Relaxed structures: Fd-3m YNi2(111) on C2/m Ga4GeO8(20-1)

3 cells of YNi2(111) on 3 of Ga4GeO8(20-1), with [11-2] along [132]; the film is strained by +3.7% and +2.5% in the plane and −2.1% along its normal. The learned potential PET-MAD placed the film on the substrate, for up to three pairs of terminations. DFT then relaxed up to 6 Å on each side of the interface, with the rest of the substrate held and the rest of the film rigid, and the same atoms of each slab alone.

The interface (36 Ga, 9 Ge, 36 Ni, 72 O and 18 Y atoms), relaxed in r2SCAN+rVV10:
171
Lattice="-4.5107 -7.7177 0 4.5107 -7.7177 0 0 0 43.2" pbc="T T F"
O -0.001 -14.334 6.59
O -1.504 -6.616 6.59
O 1.503 -6.616 6.59
Ga -3.007 -6.803 7.468
Ga 0 -6.804 7.468
Ga 3.007 -6.804 7.468
O -3.01 -8.342 8.619
O -0.003 -8.342 8.619
O 3.004 -8.342 8.619
O -3.008 -5.354 8.822
O 0 -5.354 8.822
O 3.007 -5.354 8.822
O -1.505 -10.583 8.943
O 1.502 -10.583 8.943
O -0.002 -2.865 8.943
Ga -0.002 -11.781 9.044
Ga -1.506 -4.063 9.044
Ga 1.501 -4.063 9.044
Ge -1.506 -8.848 9.68
Ge 1.501 -8.848 9.68
Ge -0.003 -1.131 9.68
O -0.002 -14.899 10.505
O -1.505 -7.181 10.505
O 1.502 -7.181 10.505
O -3.009 -9.399 10.844
O -0.002 -9.399 10.844
O 3.005 -9.399 10.844
Ga -3.009 -6.054 10.767
Ga -0.002 -6.055 10.767
Ga 3.005 -6.055 10.767
O 0 -12.323 10.911
O -1.503 -4.606 10.911
O 1.504 -4.606 10.911
Ga 0 -10.81 12.02
Ga -1.504 -3.092 12.02
Ga 1.504 -3.092 12.02
O -3.007 -6.182 12.708
O 0 -6.182 12.708
O 3.007 -6.182 12.708
O -1.504 -10.862 13.041
O 1.504 -10.862 13.041
O 0 -3.144 13.041
Ga 0 -13.988 13.734
Ga -1.504 -6.27 13.734
Ga 1.504 -6.27 13.734
O -1.504 -7.814 14.744
O 1.504 -7.814 14.744
O 0 -0.096 14.744
O 0 -12.497 14.872
O -1.504 -4.779 14.872
O 1.504 -4.779 14.872
Ga -1.504 -11.126 14.966
Ga 1.504 -11.126 14.966
Ga 0 -3.408 14.966
O -3.007 -9.976 15.285
O 0 -9.976 15.285
O 3.007 -9.976 15.285
Ge -3.007 -8.254 15.908
Ge 0 -8.254 15.908
Ge 3.007 -8.254 15.908
O -3.007 -6.532 16.532
O 0 -6.532 16.532
O 3.007 -6.532 16.532
Ga 0 -13.1 16.85
O -1.504 -11.728 16.945
O 1.504 -11.728 16.945
Ga -1.504 -5.382 16.85
Ga 1.504 -5.382 16.85
O 0 -4.011 16.945
O -1.504 -8.694 17.072
O 1.504 -8.694 17.072
O 0 -0.976 17.072
Ga -1.504 -10.237 18.083
Ga 1.504 -10.237 18.083
Ga 0 -2.52 18.083
O 0 -13.363 18.776
O -1.504 -5.646 18.776
O 1.504 -5.646 18.776
O 0 -10.326 19.108
O -1.504 -2.608 19.108
O 1.504 -2.608 19.108
Ga -3.008 -5.794 19.786
Ga -0.002 -5.721 19.815
Ga 3.012 -5.562 19.792
O -1.566 -11.815 20.845
O 3.059 -7.127 20.751
O 1.572 -12.011 20.907
O -0.011 -7.221 20.918
O -3.021 -7.211 20.973
Ga 1.524 -2.829 20.963
Ga -0.056 -10.589 21.063
O 0.078 -4.29 21.076
Ga -1.537 -2.82 21.129
O 1.452 -9.381 21.231
O 0.015 -1.747 21.305
O -1.536 -9.395 21.413
Ge 1.611 -7.638 21.747
Ge 0.009 -0.032 22.052
Ge -1.532 -7.79 22.268
Ga 1.452 -12.581 22.777
O 0.027 -13.834 22.95
O 0.109 -11.224 22.874
O 2.969 -8.246 22.912
O -1.528 -6.08 22.912
Ga 0.039 -4.887 22.949
O 1.333 -6.294 23.009
O -1.587 -3.607 23.108
O -3.103 -8.316 23.222
O -0.271 -8.371 23.523
O 0.976 -3.624 24.053
Ga -0.268 -10.082 24.182
Ga -3.375 -9.416 24.702
Y 1.9 -7.875 24.69
Ga -0.374 -13.47 24.849
Ga -1.565 -3.323 25.02
O -0.731 -1.55 25.147
O 1.267 -9.911 25.263
O -1.181 -10.871 25.574
Y 1.522 -4.284 26.12
Y -2.619 -6.587 26.424
Ni -1.965 -9.329 26.779
Ni 3.131 -6.467 26.871
Y 0.515 -11.171 26.965
Ni -1.221 -4.362 27.076
Y -0.294 -1.493 27.283
Y 0.312 -7.052 27.631
Ni 0.074 -14.46 28.819
Ni -2.274 -8.061 28.847
Ni -2.295 -10.63 28.888
Ni -2.188 -5.525 28.943
Ni 2.269 -5.445 28.887
Ni 2.355 -10.627 28.984
Ni -0.037 -9.362 28.963
Ni 2.326 -8.077 28.972
Ni 0.103 -4.233 28.958
Y -0.018 -11.972 30.189
Y 0.056 -1.631 30.41
Y -0.031 -6.743 30.57
Ni 1.479 -9.353 30.914
Ni -3.019 -6.799 30.906
Ni 1.525 -4.205 30.933
Y 3.03 -6.767 31.345
Y -1.483 -9.405 31.352
Y -1.566 -4.168 31.367
Ni 0.753 -13.231 32.896
Ni -1.538 -11.926 32.892
Ni 0.751 -10.623 32.896
Ni 2.973 -9.354 32.892
Ni -3.759 -8.05 32.896
Ni 0.753 -8.086 32.896
Ni -1.538 -6.781 32.892
Ni 0.751 -5.478 32.896
Ni 0.753 -2.941 32.896
Y -1.515 -9.354 34.405
Y 2.995 -6.782 34.405
Y -1.515 -4.209 34.405
Ni -0.016 -11.926 34.823
Ni -0.016 -6.781 34.823
Ni -0.016 -1.636 34.823
Y 1.479 -9.355 35.733
Y -3.031 -6.782 35.733
Y 1.479 -4.209 35.733
Ni -0.784 -13.224 36.702
Ni 1.497 -11.929 36.701
Ni -0.783 -10.633 36.704
Ni -3.014 -9.357 36.701
Ni -0.784 -8.079 36.702
Ni 3.728 -8.061 36.704
Ni 1.497 -6.784 36.701
Ni -0.783 -5.488 36.704
Ni -0.784 -2.934 36.702

The strained slab of Fd-3m YNi2(111) alone (36 Ni and 18 Y atoms), relaxed in r2SCAN+rVV10:
54
Lattice="-4.5107 -7.7177 0 4.5107 -7.7177 0 0 0 25.6" pbc="T T F"
Y 2.627 -7.109 6.767
Y 2.179 -3.865 8.648
Y 1.037 -9.794 8.714
Y -3.338 -5.912 8.659
Ni -1.603 -8.978 9.122
Ni 2.936 -6.553 9.1
Ni -1.454 -3.942 9.111
Y 0 -6.513 9.313
Y -0.104 -1.369 9.322
Ni -0.053 -14.36 10.988
Ni -2.42 -10.296 10.986
Ni 2.309 -10.331 11.015
Ni -0.083 -8.953 11.011
Ni 2.157 -7.853 10.955
Ni -2.353 -7.724 10.954
Ni -2.203 -5.261 10.996
Ni 2.071 -5.266 10.984
Ni 0.009 -3.931 10.957
Y -0.068 -11.665 11.751
Y -0.071 -6.501 12.525
Y -0.062 -1.365 12.525
Ni 1.441 -9.055 12.977
Ni -3.088 -6.508 12.979
Ni 1.434 -3.935 12.98
Y -1.507 -9.195 13.406
Y 3 -6.391 13.413
Y -1.719 -3.93 13.414
Ni 0.682 -12.955 14.948
Ni -1.608 -11.65 14.944
Ni 0.68 -10.347 14.948
Ni 2.902 -9.078 14.944
Ni -3.83 -7.775 14.948
Ni 0.682 -7.81 14.948
Ni -1.609 -6.505 14.944
Ni 0.68 -5.202 14.948
Ni 0.682 -2.665 14.948
Y -1.586 -9.078 16.457
Y 2.925 -6.506 16.457
Y -1.586 -3.933 16.457
Ni -0.087 -11.65 16.875
Ni -0.087 -6.505 16.875
Ni -0.087 -1.36 16.875
Y 1.409 -9.079 17.785
Y -3.102 -6.506 17.785
Y 1.409 -3.934 17.785
Ni -0.855 -12.949 18.754
Ni 1.426 -11.654 18.754
Ni -0.853 -10.357 18.756
Ni -3.084 -9.081 18.754
Ni -0.855 -7.803 18.754
Ni 3.657 -7.785 18.756
Ni 1.426 -6.509 18.754
Ni -0.853 -5.212 18.756
Ni -0.855 -2.658 18.754

The interface (36 Ga, 9 Ge, 36 Ni, 72 O and 18 Y atoms), relaxed in r2SCAN+rVV10:
171
Lattice="-4.5107 -7.7177 0 4.5107 -7.7177 0 0 0 44.8" pbc="T T F"
O -0.001 -14.334 6.708
O -1.504 -6.616 6.708
O 1.503 -6.616 6.708
Ga -3.007 -6.803 7.586
Ga 0 -6.804 7.586
Ga 3.007 -6.804 7.586
O -3.01 -8.342 8.737
O -0.003 -8.342 8.737
O 3.004 -8.342 8.737
O -3.008 -5.354 8.941
O 0 -5.354 8.941
O 3.007 -5.354 8.941
O -1.505 -10.583 9.062
O 1.502 -10.583 9.062
O -0.002 -2.865 9.062
Ga -0.002 -11.781 9.163
Ga -1.506 -4.063 9.163
Ga 1.501 -4.063 9.163
Ge -1.506 -8.848 9.799
Ge 1.501 -8.848 9.799
Ge -0.003 -1.131 9.799
O -0.002 -14.899 10.624
O -1.505 -7.181 10.624
O 1.502 -7.181 10.624
Ga -3.009 -6.054 10.886
Ga -0.002 -6.055 10.886
Ga 3.005 -6.055 10.886
O 0 -12.323 11.03
O -3.009 -9.399 10.963
O -0.002 -9.399 10.963
O 3.005 -9.399 10.963
O -1.503 -4.606 11.03
O 1.504 -4.606 11.03
Ga 0 -10.81 12.139
Ga -1.504 -3.092 12.139
Ga 1.504 -3.092 12.139
O -3.007 -6.182 12.827
O 0 -6.182 12.827
O 3.007 -6.182 12.827
O -1.504 -10.862 13.159
O 1.504 -10.862 13.159
O 0 -3.144 13.159
Ga 0 -13.988 13.853
Ga -1.504 -6.27 13.853
Ga 1.504 -6.27 13.853
O -1.504 -7.814 14.863
O 1.504 -7.814 14.863
O 0 -0.096 14.863
O 0 -12.497 14.99
O -1.504 -4.779 14.99
O 1.504 -4.779 14.99
Ga -1.504 -11.126 15.085
Ga 1.504 -11.126 15.085
Ga 0 -3.408 15.085
O -3.007 -9.976 15.404
O 0 -9.976 15.404
O 3.007 -9.976 15.404
Ge -3.007 -8.254 16.027
Ge 0 -8.254 16.027
Ge 3.007 -8.254 16.027
O -3.007 -6.532 16.651
O 0 -6.532 16.651
O 3.007 -6.532 16.651
Ga 0 -13.1 16.969
Ga -1.504 -5.382 16.969
Ga 1.504 -5.382 16.969
O -1.504 -11.728 17.064
O 1.504 -11.728 17.064
O 0 -4.011 17.064
O -1.504 -8.694 17.191
O 1.504 -8.694 17.191
O 0 -0.976 17.191
Ga -1.504 -10.237 18.201
Ga 1.504 -10.237 18.201
Ga 0 -2.52 18.201
O 0 -13.363 18.895
O -1.504 -5.646 18.895
O 1.504 -5.646 18.895
O 0 -10.326 19.227
O -1.504 -2.608 19.227
O 1.504 -2.608 19.227
Ga 3.004 -5.656 19.864
Ga -3.002 -5.614 19.904
Ga -0.004 -5.591 19.968
O -0.055 -4.067 20.943
O -1.483 -11.877 20.969
O 1.485 -11.9 21.104
O -3.046 -6.999 21.137
O 3 -7.015 21.088
Ga 1.407 -2.782 21.123
Ga -0.015 -10.385 21.165
O 0.012 -7.027 21.181
Ga -1.479 -2.802 21.297
O 1.51 -9.287 21.385
O -1.542 -9.248 21.416
O -0.027 -1.553 21.404
Ge -0.05 -15.342 22.171
Ge 1.544 -7.677 22.215
Ge -1.544 -7.616 22.207
Ga -1.571 -12.301 22.807
Ga 1.493 -12.379 22.991
O 1.544 -3.369 22.952
O -0.082 -11.041 23.073
O -0.078 -13.578 23.178
O -1.575 -6.032 23.196
O 1.629 -6.022 23.229
O -3.14 -8.079 23.335
O 3.051 -8.12 23.282
O -1.774 -3.3 23.294
O 0.04 -8.107 23.452
Ga -3.224 -9.726 24.099
Ga -0.009 -6.136 24.345
Ga 0.038 -9.83 24.619
Y 3.085 -6.739 25.059
Ga 2.734 -10.561 25.15
O -1.732 -9.8 25.162
O 0.145 -2.616 25.418
O 2.827 -8.66 25.835
Ni 0.845 -11.121 26.474
Y -2.396 -6.158 26.55
Ni 0.542 -6.115 26.577
Y 1.876 -3.414 26.65
Ni 0.102 -0.974 26.677
Y 1.856 -8.675 27.728
Ni -0.181 -14.738 28.213
Ni -0.192 -12.389 28.189
Ni -0.593 -9.895 28.237
Ni 2.208 -5.85 28.217
Ni 2.233 -11.518 28.295
Ni -2.707 -8.622 28.34
Ni -0.614 -7.409 28.269
Ni -0.194 -4.93 28.436
Ni -0.204 -2.515 28.449
Y -2.564 -6.081 29.883
Y 1.982 -3.501 29.916
Ni -0.957 -13.638 30.284
Ni -1.216 -8.656 30.292
Ni -0.995 -3.641 30.359
Y 0.699 -10.801 30.517
Y 0.719 -6.513 30.543
Y -0.072 -0.902 30.549
Ni 0.438 -13.796 32.274
Ni -1.814 -9.938 32.276
Ni 2.697 -9.936 32.277
Ni 0.438 -8.651 32.274
Ni -1.814 -7.363 32.277
Ni 2.697 -7.365 32.276
Ni -1.814 -4.793 32.276
Ni 2.697 -4.791 32.277
Ni 0.438 -3.506 32.274
Y 0.444 -11.224 33.807
Y 0.444 -6.079 33.807
Y 0.444 -0.934 33.807
Ni 1.94 -8.65 34.275
Ni -2.571 -6.077 34.275
Ni 1.94 -3.505 34.275
Y -1.071 -8.651 34.697
Y 3.439 -6.078 34.697
Y -1.071 -3.506 34.697
Ni 1.191 -12.511 36.244
Ni -1.077 -11.227 36.241
Ni 1.187 -9.941 36.242
Ni 3.433 -8.655 36.241
Ni -3.324 -7.368 36.242
Ni 1.191 -7.366 36.244
Ni -1.077 -6.082 36.241
Ni 1.187 -4.796 36.242
Ni 1.191 -2.221 36.244
Y -1.042 -8.652 37.713
Y 3.469 -6.079 37.713
Y -1.042 -3.507 37.713

The strained slab of Fd-3m YNi2(111) alone (36 Ni and 18 Y atoms), relaxed in r2SCAN+rVV10:
54
Lattice="-4.5107 -7.7177 0 4.5107 -7.7177 0 0 0 25.6" pbc="T T F"
Ni 0.341 -10.857 7.245
Ni -4.163 -8.29 7.245
Ni 0.342 -5.72 7.245
Y 1.872 -8.294 7.312
Y -2.701 -5.692 7.31
Y 1.824 -3.173 7.309
Ni -0.432 -14.692 9.004
Ni -0.438 -12.175 9.002
Ni 1.876 -10.861 9.002
Ni -0.434 -9.549 9.009
Ni -2.635 -8.292 9.005
Ni -0.433 -7.031 9.008
Ni 1.875 -5.723 9.001
Ni -0.438 -4.407 9.003
Ni -0.433 -1.888 9.004
Y -2.668 -10.861 10.464
Y 1.839 -8.293 10.467
Y -2.664 -5.722 10.465
Ni -1.172 -8.291 10.98
Ni 3.338 -5.719 10.979
Ni -1.172 -3.146 10.98
Y 0.328 -10.869 11.413
Y 0.332 -5.716 11.414
Y 0.327 -0.573 11.413
Ni 0.325 -13.438 12.953
Ni -1.927 -9.579 12.955
Ni 2.583 -9.577 12.956
Ni 0.325 -8.293 12.953
Ni -1.927 -7.005 12.956
Ni 2.584 -7.007 12.955
Ni -1.927 -4.434 12.955
Ni 2.583 -4.432 12.956
Ni 0.325 -3.147 12.953
Y 0.331 -10.866 14.486
Y 0.331 -5.72 14.486
Y 0.331 -0.575 14.486
Ni 1.826 -8.291 14.954
Ni -2.684 -5.719 14.954
Ni 1.826 -3.146 14.954
Y -1.185 -8.292 15.376
Y 3.326 -5.72 15.376
Y -1.185 -3.147 15.376
Ni 1.078 -12.152 16.923
Ni -1.19 -10.869 16.92
Ni 1.074 -9.582 16.921
Ni 3.32 -8.296 16.92
Ni -3.437 -7.01 16.921
Ni 1.078 -7.007 16.923
Ni -1.19 -5.724 16.92
Ni 1.074 -4.437 16.921
Ni 1.078 -1.862 16.923
Y -1.155 -13.438 18.392
Y -1.155 -8.293 18.392
Y -1.155 -3.148 18.392

The interface (36 Ga, 9 Ge, 36 Ni, 72 O and 18 Y atoms), relaxed in r2SCAN+rVV10:
171
Lattice="-4.5107 -7.7177 0 4.5107 -7.7177 0 0 0 46.08" pbc="T T F"
O -0.001 -14.334 6.987
O -1.504 -6.616 6.987
O 1.503 -6.616 6.987
Ga -3.007 -6.803 7.865
Ga 0 -6.804 7.865
Ga 3.007 -6.804 7.865
O -3.01 -8.342 9.016
O -0.003 -8.342 9.016
O 3.004 -8.342 9.016
O -3.008 -5.354 9.22
O 0 -5.354 9.22
O 3.007 -5.354 9.22
O -1.505 -10.583 9.34
O 1.502 -10.583 9.34
O -0.002 -2.865 9.34
Ga -0.002 -11.781 9.441
Ga -1.506 -4.063 9.441
Ga 1.501 -4.063 9.441
Ge -1.506 -8.848 10.077
Ge 1.501 -8.848 10.077
Ge -0.003 -1.131 10.077
O -0.002 -14.899 10.902
O -1.505 -7.181 10.902
O 1.502 -7.181 10.902
O -3.009 -9.399 11.241
O -0.002 -9.399 11.241
O 3.005 -9.399 11.241
Ga -3.009 -6.054 11.164
Ga -0.002 -6.055 11.164
Ga 3.005 -6.055 11.164
O 0 -12.323 11.308
O -1.503 -4.606 11.308
O 1.504 -4.606 11.308
Ga 0 -10.81 12.417
Ga -1.504 -3.092 12.417
Ga 1.504 -3.092 12.417
O -3.007 -6.182 13.105
O 0 -6.182 13.105
O 3.007 -6.182 13.105
O -1.504 -10.862 13.438
O 1.504 -10.862 13.438
O 0 -3.144 13.438
Ga 0 -13.988 14.131
Ga -1.504 -6.27 14.131
Ga 1.504 -6.27 14.131
O -1.504 -7.814 15.141
O 1.504 -7.814 15.141
O 0 -0.096 15.141
O 0 -12.497 15.269
O -1.504 -4.779 15.269
O 1.504 -4.779 15.269
Ga -1.504 -11.126 15.363
Ga 1.504 -11.126 15.363
Ga 0 -3.408 15.363
O -3.007 -9.976 15.682
O 0 -9.976 15.682
O 3.007 -9.976 15.682
Ge -3.007 -8.254 16.305
Ge 0 -8.254 16.305
Ge 3.007 -8.254 16.305
O -3.007 -6.532 16.929
O 0 -6.532 16.929
O 3.007 -6.532 16.929
Ga 0 -13.1 17.247
Ga -1.504 -5.382 17.247
Ga 1.504 -5.382 17.247
O -1.504 -11.728 17.342
O 1.504 -11.728 17.342
O 0 -4.011 17.342
O -1.504 -8.694 17.47
O 1.504 -8.694 17.47
O 0 -0.976 17.47
Ga -1.504 -10.237 18.48
Ga 1.504 -10.237 18.48
Ga 0 -2.52 18.48
O 0 -13.363 19.173
O -1.504 -5.646 19.173
O 1.504 -5.646 19.173
O 0 -10.326 19.506
O -1.504 -2.608 19.506
O 1.504 -2.608 19.506
Ga -0.001 -5.752 20.183
Ga -3.007 -5.722 20.187
Ga 3.008 -5.731 20.199
O -3 -7.167 21.328
O -0.016 -4.242 21.331
O -1.493 -11.959 21.368
O 1.507 -11.94 21.356
Ga -0.006 -10.521 21.438
O -0.006 -7.179 21.358
O 3.002 -7.178 21.352
Ga -1.504 -2.797 21.422
Ga 1.506 -2.82 21.411
O -1.509 -9.402 21.762
O 1.503 -9.403 21.761
O 0.001 -1.684 21.754
Ge 0 -15.401 22.466
Ge -1.503 -7.691 22.483
Ge 1.498 -7.711 22.517
O 0.014 -13.693 23.238
Ga 1.501 -12.491 23.233
Ga -0.011 -4.811 23.202
Ga -1.497 -12.525 23.292
O -1.512 -5.975 23.255
O 1.49 -5.991 23.271
O 1.48 -3.484 23.4
O 0 -11.173 23.509
O -1.482 -3.471 23.499
O -3.011 -8.158 23.571
O -0.002 -8.209 23.631
O 3.008 -8.189 23.627
Ga -3.005 -9.738 24.509
Ga -0.037 -9.719 24.741
Ga 3.046 -9.713 24.688
O 1.524 -9.933 25.693
O -1.603 -9.671 25.686
O 0.08 -1.982 25.672
Y -3.062 -9.295 27.485
Y 1.726 -10.821 27.737
Y 2.154 -5.861 27.716
Ni -0.369 -12.378 29.267
Ni -0.365 -9.805 29.325
Ni 1.889 -8.486 29.295
Ni -0.29 -7.215 29.323
Ni 4.132 -7.236 29.267
Ni -2.643 -5.891 29.316
Ni -0.346 -4.638 29.287
Ni 1.917 -3.465 29.299
Ni -0.467 -2.118 29.348
Y -2.603 -8.461 30.611
Y 1.887 -11.118 30.797
Y 1.845 -5.961 30.789
Ni -1.127 -11.098 31.243
Ni 3.39 -8.494 31.241
Ni -1.125 -5.928 31.228
Y 0.37 -13.679 31.715
Y 0.348 -8.525 31.729
Y 0.397 -3.335 31.724
Ni 0.369 -11.087 33.228
Ni -1.883 -9.799 33.231
Ni 2.628 -9.801 33.23
Ni -1.883 -7.229 33.23
Ni 2.627 -7.227 33.231
Ni 0.369 -5.942 33.228
Ni -1.883 -4.654 33.231
Ni 2.628 -4.656 33.23
Ni 0.369 -0.797 33.228
Y 0.373 -13.662 34.78
Y 0.373 -8.517 34.78
Y 0.373 -3.372 34.78
Ni 1.869 -11.087 35.204
Ni -2.641 -8.514 35.204
Ni 1.869 -5.942 35.204
Y -1.144 -11.09 35.713
Y 3.367 -8.517 35.713
Y -1.144 -5.945 35.713
Ni 1.131 -12.345 37.194
Ni 1.131 -9.829 37.195
Ni -1.18 -8.514 37.195
Ni -3.38 -7.257 37.195
Ni 1.131 -7.2 37.194
Ni 3.331 -5.941 37.195
Ni 1.13 -4.684 37.195
Ni -1.18 -3.369 37.195
Ni 1.131 -2.055 37.194
Y -1.132 -11.086 38.854
Y 3.379 -8.514 38.854
Y -1.131 -5.941 38.854
Ni 0.358 -13.654 38.975
Ni 0.358 -8.509 38.975
Ni 0.358 -3.364 38.975

The strained slab of Fd-3m YNi2(111) alone (36 Ni and 18 Y atoms), relaxed in r2SCAN+rVV10:
54
Lattice="-4.5107 -7.7177 0 4.5107 -7.7177 0 0 0 25.6" pbc="T T F"
Y 1.541 -11.013 7.235
Y -2.455 -8.735 7.26
Y 2.115 -5.668 7.251
Ni -0.372 -12.342 8.762
Ni -0.371 -9.792 8.76
Ni 1.877 -8.509 8.754
Ni -0.364 -7.229 8.764
Ni 4.134 -7.191 8.767
Ni -2.644 -5.92 8.758
Ni -0.349 -4.62 8.771
Ni 1.899 -3.341 8.763
Ni -0.346 -2.068 8.771
Y 1.94 -11.076 10.254
Y -2.657 -8.45 10.272
Y 1.844 -5.966 10.263
Ni -1.131 -11.07 10.735
Ni 3.38 -8.495 10.707
Ni -1.13 -5.928 10.706
Y 0.347 -13.613 11.191
Y 0.355 -8.53 11.19
Y 0.399 -3.351 11.198
Ni 0.363 -11.073 12.712
Ni -1.889 -9.785 12.715
Ni 2.622 -9.787 12.715
Ni -1.889 -7.214 12.715
Ni 2.622 -7.213 12.715
Ni 0.363 -5.928 12.712
Ni -1.889 -4.64 12.715
Ni 2.622 -4.642 12.715
Ni 0.363 -0.783 12.712
Y 0.368 -13.648 14.264
Y 0.368 -8.503 14.264
Y 0.368 -3.358 14.264
Ni 1.864 -11.073 14.688
Ni -2.647 -8.5 14.688
Ni 1.864 -5.928 14.688
Y -1.15 -11.075 15.197
Y 3.361 -8.503 15.197
Y -1.15 -5.93 15.197
Ni 1.126 -12.33 16.678
Ni 1.125 -9.815 16.679
Ni -1.185 -8.5 16.679
Ni -3.386 -7.243 16.679
Ni 1.126 -7.185 16.678
Ni 3.325 -5.927 16.679
Ni 1.125 -4.67 16.679
Ni -1.185 -3.354 16.679
Ni 1.126 -2.04 16.678
Y -1.137 -11.072 18.338
Y 3.373 -8.499 18.338
Y -1.137 -5.927 18.338
Ni 0.353 -13.64 18.459
Ni 0.353 -8.495 18.459
Ni 0.353 -3.35 18.459
